Relaxed point defects in HgCuBe2GaTe5 (C2221)

Each is one defect in a periodic cell, named by the atoms that it adds and removes. Nearby atoms may have rearranged, and its site needn't be the most stable one. Unless it was free, the lattice is the bulk crystal's, which may come from another functional.

One interstitial H atom (Be16Cu8Ga8HHg8Te40, charge +1), loosely relaxed in r2SCAN+rVV10:
81
Lattice="0 11.8265 0 0 5.9132 -11.8223 -15.1482 2.9566 5.9112" pbc="T T T"
Te -0.023 7.363 -10.328
Te -2.713 10.365 -10.293
Te -0.013 13.268 -10.331
Te -2.69 16.277 -10.308
Be -1.37 8.861 -8.852
Be -1.356 14.773 -8.855
Cu -4.185 17.729 -8.869
Hg -7.59 8.876 -8.84
Cu -4.201 11.819 -8.844
Te -5.673 16.19 -7.509
Te -0.014 4.439 -7.37
Te -2.708 7.349 -7.404
Te -0.014 10.346 -7.368
Te -5.717 10.375 -7.41
Te -2.69 13.26 -7.406
Te -9.467 7.429 -7.305
Te -9.437 13.319 -7.303
Hg -7.31 6.124 -6.247
Be -1.376 5.902 -5.899
Cu -10.988 8.865 -5.858
Ga -4.24 8.857 -5.881
Be -13.849 11.778 -5.939
Hg -7.56 11.785 -5.865
Be -1.369 11.814 -5.896
Cu -11.025 14.724 -5.89
Ga -4.22 14.759 -5.878
Be -13.828 17.729 -5.893
Te -9.409 16.358 -4.509
Te -2.697 4.456 -4.381
Te -12.5 7.417 -4.443
Te -0.019 7.362 -4.419
Te -9.438 10.283 -4.445
Te -2.701 10.373 -4.381
Te -12.524 13.266 -4.429
Te -5.73 13.265 -4.37
Te -0.013 13.272 -4.415
H -10.555 14.986 -4.373
Te -5.725 7.34 -4.344
Hg -7.589 14.795 -2.966
Be -1.361 2.942 -2.941
Ga -10.974 5.941 -2.896
Cu -4.195 5.892 -2.932
Be -13.816 8.869 -2.934
Hg -7.6 8.855 -2.894
Be -1.36 8.862 -2.94
Ga -10.897 11.799 -2.912
Cu -4.207 11.823 -2.942
Be -13.82 14.778 -2.927
Te -0.017 4.442 -1.467
Te -5.729 4.463 -1.513
Te -2.7 7.351 -1.496
Te -5.723 10.381 -1.507
Te -0.004 10.355 -1.467
Te -2.704 13.264 -1.497
Te -9.447 7.407 -1.391
Te -12.473 10.309 -1.426
Te -9.436 13.376 -1.433
Te -12.48 16.213 -1.417
Ga -4.257 2.94 0.014
Be -13.824 5.905 0.025
Hg -7.581 5.86 0.034
Be -1.383 5.896 0.017
Cu -10.982 8.857 0.018
Ga -4.252 8.855 0.016
Be -13.814 11.811 0.019
Be -1.373 11.813 0.003
Hg -7.561 11.855 -0.004
Cu -10.977 14.768 0.026
Te -9.437 10.316 1.412
Te -9.456 4.375 1.468
Te -5.728 7.321 1.53
Te -12.468 7.404 1.466
Te -12.458 13.304 1.47
Te -5.73 13.26 1.554
Hg -7.643 8.816 2.904
Ga -10.931 5.901 2.986
Be -13.81 8.852 2.96
Ga -10.903 11.79 2.97
Be -13.797 14.763 2.961
Te -12.467 4.373 4.481
Te -12.483 10.303 4.483

One interstitial H atom (Be16Cu8Ga8HHg8Te40, charge -1), relaxed in r2SCAN+rVV10:
81
Lattice="0 11.8265 0 0 5.9132 -11.8223 -15.1482 2.9566 5.9112" pbc="T T T"
Te -0.003 7.217 -10.366
H -0.013 10.132 -10.355
Te -2.806 10.459 -10.416
Te -0.006 13.266 -10.362
Te -2.705 16.268 -10.329
Be -0.846 9.353 -9.502
Hg -7.568 8.869 -8.86
Cu -4.259 11.831 -8.854
Be -1.345 14.765 -8.894
Hg -7.596 14.762 -8.829
Cu -4.144 17.729 -8.819
Te -0.018 4.419 -7.381
Te -2.646 7.348 -7.402
Te -9.446 7.421 -7.367
Te -5.71 10.349 -7.406
Te -9.452 13.277 -7.38
Te -2.707 13.265 -7.45
Te -5.719 16.291 -7.442
Cu -11.024 8.857 -5.988
Cu -10.916 14.773 -5.958
Hg -7.572 5.925 -5.938
Be -1.42 5.886 -5.913
Ga -4.214 8.763 -5.932
Hg -7.597 11.784 -5.923
Be -1.376 11.815 -5.947
Ga -4.25 14.767 -5.92
Be -13.817 17.718 -5.922
Be -14.322 12.315 -5.299
Te -0.007 7.339 -4.45
Te -12.455 7.391 -4.481
Te -9.475 10.26 -4.512
Te -0.005 13.257 -4.454
Te -9.419 16.217 -4.498
Te -2.7 4.42 -4.386
Te -5.753 7.336 -4.375
Te -2.704 10.36 -4.442
Te -5.729 13.232 -4.419
Te -12.354 13.411 -4.386
Be -1.339 2.925 -2.954
Ga -10.885 5.915 -2.966
Cu -4.214 5.888 -2.976
Hg -7.588 8.895 -2.965
Be -1.343 8.877 -3.012
Cu -4.195 11.806 -2.985
Hg -7.588 14.751 -2.99
Be -13.785 8.809 -2.939
Ga -10.882 11.791 -2.947
Be -13.708 14.848 -2.901
Te -5.741 4.446 -1.554
Te -2.735 7.417 -1.584
Te -0.046 4.479 -1.483
Te -12.469 10.291 -1.466
Te -5.74 10.42 -1.524
Te -2.694 13.248 -1.527
Te -15.109 13.355 -1.501
Te -9.429 7.443 -1.436
Te -9.412 13.32 -1.431
Te -12.425 16.287 -1.406
Be -1.455 5.975 -0.088
Be -1.375 11.765 -0.058
Ga -4.273 2.922 -0.035
Be -13.813 5.922 0.019
Hg -7.576 5.894 -0.02
Cu -10.981 8.85 -0.002
Ga -4.272 8.876 -0.02
Be -13.821 11.794 -0.039
Cu -10.954 14.756 -0.017
Hg -7.568 11.841 0.064
Te -9.404 4.352 1.399
Te -9.436 10.276 1.432
Te -12.457 13.278 1.394
Te -12.455 7.4 1.46
Te -5.75 7.356 1.505
Te -5.685 13.245 1.559
Ga -10.939 5.796 2.942
Ga -10.912 11.805 2.936
Be -13.737 14.757 2.912
Be -13.789 8.855 2.957
Te -12.514 4.39 4.413
Te -15.134 13.291 4.387
Te -12.457 10.302 4.463

One interstitial H atom (Be36Cu18Ga18HHg18Te90, atomic moments summing to 0.6 μB), relaxed in r2SCAN+rVV10:
181
Lattice="15.1482 8.8699 0 15.1482 -8.8699 0 0 0 -17.7335" pbc="T T T"
Hg 7.576 -2.958 -17.731
Ga 10.905 -0.002 -17.73
Be 16.51 0.004 -17.724
Hg 22.937 0.175 -17.728
Hg 7.556 2.956 -17.729
Be 13.791 2.951 -17.731
Cu 19.292 -2.977 -17.48
Te 20.977 -1.336 -16.396
Te 17.685 -4.553 -16.281
Te 2.689 -1.469 -16.277
Te 15.158 -1.482 -16.253
Te 5.708 1.403 -16.305
Te 17.844 1.52 -16.282
Te 15.152 4.411 -16.253
Te 20.868 4.387 -16.301
Te 15.102 -7.46 -16.25
Te 12.505 -4.371 -16.215
Te 9.437 -1.53 -16.21
Te 27.597 -1.474 -16.219
Te 12.459 1.505 -16.223
Te 9.43 4.381 -16.218
Te 24.714 1.545 -16.137
H 19.48 -2.787 -15.891
Hg 22.715 -2.903 -14.858
Ga 19.37 -5.954 -14.786
Be 13.801 -5.918 -14.767
Cu 10.973 -2.951 -14.777
Be 16.479 -2.976 -14.776
Be 1.35 -0.022 -14.774
Hg 7.586 -0.004 -14.77
Be 13.8 0.002 -14.774
Ga 19.407 0.023 -14.773
Cu 10.959 2.951 -14.78
Be 16.51 2.958 -14.77
Hg 22.733 2.989 -14.76
Be 13.802 5.902 -14.776
Ga 19.4 5.903 -14.765
Cu 26.15 -0.011 -14.745
Te 24.579 -1.432 -13.357
Te 9.448 -4.368 -13.323
Te 15.137 -4.421 -13.276
Te 20.832 -4.337 -13.347
Te 12.458 -1.499 -13.325
Te 17.85 -1.517 -13.297
Te 2.677 1.431 -13.259
Te 9.424 1.536 -13.338
Te 15.148 1.495 -13.297
Te 27.618 1.454 -13.301
Te 12.456 4.401 -13.334
Te 17.841 4.405 -13.258
Te 15.141 7.398 -13.289
Te 5.718 -1.432 -13.247
Te 20.882 1.534 -13.247
Hg 7.524 3.022 -11.887
Ga 10.904 -5.906 -11.8
Be 16.495 -5.919 -11.811
Be 13.779 -2.953 -11.808
Cu 19.336 -2.955 -11.828
Hg 7.57 -2.948 -11.8
Cu 4.188 -0.007 -11.811
Ga 10.898 0.007 -11.823
Be 16.504 -0.009 -11.836
Hg 22.727 -0.01 -11.819
Be 28.943 -0.003 -11.803
Be 13.785 2.955 -11.819
Cu 19.338 2.951 -11.816
Ga 10.898 5.909 -11.832
Be 16.493 5.907 -11.814
Te 17.846 -4.409 -10.376
Te 2.696 -1.463 -10.367
Te 20.869 -1.536 -10.392
Te 5.722 1.451 -10.41
Te 17.842 1.493 -10.378
Te 20.868 4.381 -10.381
Te 15.155 -7.412 -10.327
Te 12.458 -4.402 -10.294
Te 9.436 -1.512 -10.288
Te 15.155 -1.495 -10.345
Te 27.602 -1.458 -10.31
Te 24.581 1.423 -10.295
Te 12.458 1.506 -10.309
Te 9.422 4.38 -10.322
Te 15.147 4.411 -10.337
Be 13.804 -5.913 -8.856
Ga 19.401 -5.912 -8.865
Be 16.516 -2.957 -8.865
Hg 22.738 -2.962 -8.86
Cu 10.963 -2.945 -8.855
Be 1.374 -0.004 -8.857
Hg 7.57 0.022 -8.873
Be 13.806 0.001 -8.864
Ga 19.399 -0.008 -8.868
Cu 26.108 -0.009 -8.859
Be 16.515 2.948 -8.866
Hg 22.731 2.949 -8.856
Cu 10.95 2.957 -8.875
Be 13.794 5.906 -8.863
Ga 19.399 5.905 -8.857
Te 9.432 -4.381 -7.431
Te 15.158 -4.417 -7.382
Te 12.467 -1.502 -7.411
Te 17.845 -1.508 -7.352
Te 24.582 -1.436 -7.418
Te 27.604 1.449 -7.419
Te 9.429 1.533 -7.423
Te 15.153 1.493 -7.383
Te 12.447 4.4 -7.417
Te 17.844 4.395 -7.351
Te 15.153 7.401 -7.393
Te 20.869 -4.387 -7.339
Te 5.717 -1.416 -7.345
Te 2.702 1.452 -7.349
Te 20.866 1.515 -7.34
Ga 10.903 -5.905 -5.911
Be 16.503 -5.915 -5.905
Hg 7.566 -2.953 -5.911
Be 13.797 -2.956 -5.903
Cu 19.341 -2.956 -5.9
Cu 4.199 0.011 -5.892
Ga 10.905 0.004 -5.905
Be 16.499 -0.006 -5.902
Hg 22.717 -0.009 -5.898
Be 28.941 -0.006 -5.921
Cu 19.335 2.94 -5.9
Hg 7.57 2.96 -5.895
Be 13.785 2.952 -5.91
Ga 10.897 5.902 -5.892
Be 16.496 5.902 -5.914
Te 17.847 -4.409 -4.452
Te 2.694 -1.464 -4.473
Te 20.871 -1.54 -4.46
Te 20.874 4.377 -4.482
Te 15.15 -7.415 -4.441
Te 12.456 -4.403 -4.401
Te 9.433 -1.524 -4.39
Te 15.159 -1.498 -4.413
Te 27.625 -1.461 -4.412
Te 24.587 1.432 -4.394
Te 5.712 1.453 -4.441
Te 12.459 1.508 -4.393
Te 17.852 1.479 -4.443
Te 9.413 4.397 -4.356
Te 15.158 4.402 -4.435
Be 13.798 -5.918 -2.971
Cu 10.964 -2.95 -2.954
Be 1.357 -0.022 -2.97
Hg 7.582 -0.001 -2.951
Cu 26.139 0.007 -2.985
Be 16.52 2.945 -2.951
Be 13.807 5.897 -2.961
Ga 19.399 5.899 -2.962
Ga 19.383 -5.899 -2.908
Be 16.527 -2.961 -2.933
Hg 22.706 -2.946 -2.884
Be 13.805 0.004 -2.948
Ga 19.414 -0.016 -2.919
Hg 22.735 2.949 -2.944
Cu 10.957 2.952 -2.95
Te 9.443 -4.384 -1.515
Te 15.136 -4.428 -1.487
Te 12.463 -1.504 -1.509
Te 24.632 -1.432 -1.544
Te 2.672 1.416 -1.45
Te 9.428 1.525 -1.51
Te 15.157 1.492 -1.468
Te 27.614 1.452 -1.518
Te 12.466 4.395 -1.511
Te 15.141 7.396 -1.481
Te 17.865 -1.534 -1.385
Te 5.719 -1.442 -1.439
Te 20.874 1.526 -1.424
Te 17.841 4.405 -1.444
Te 20.813 -4.354 -1.348
Be 16.404 -6.01 -0.043
Ga 10.971 -5.858 -0.002
Be 13.809 -2.939 -0.001
Cu 4.178 -0.027 -0.004
Be 28.908 -0.032 -0.005
Cu 19.342 2.957 -0.002
Ga 10.908 5.894 -0.004
Be 16.493 5.906 0
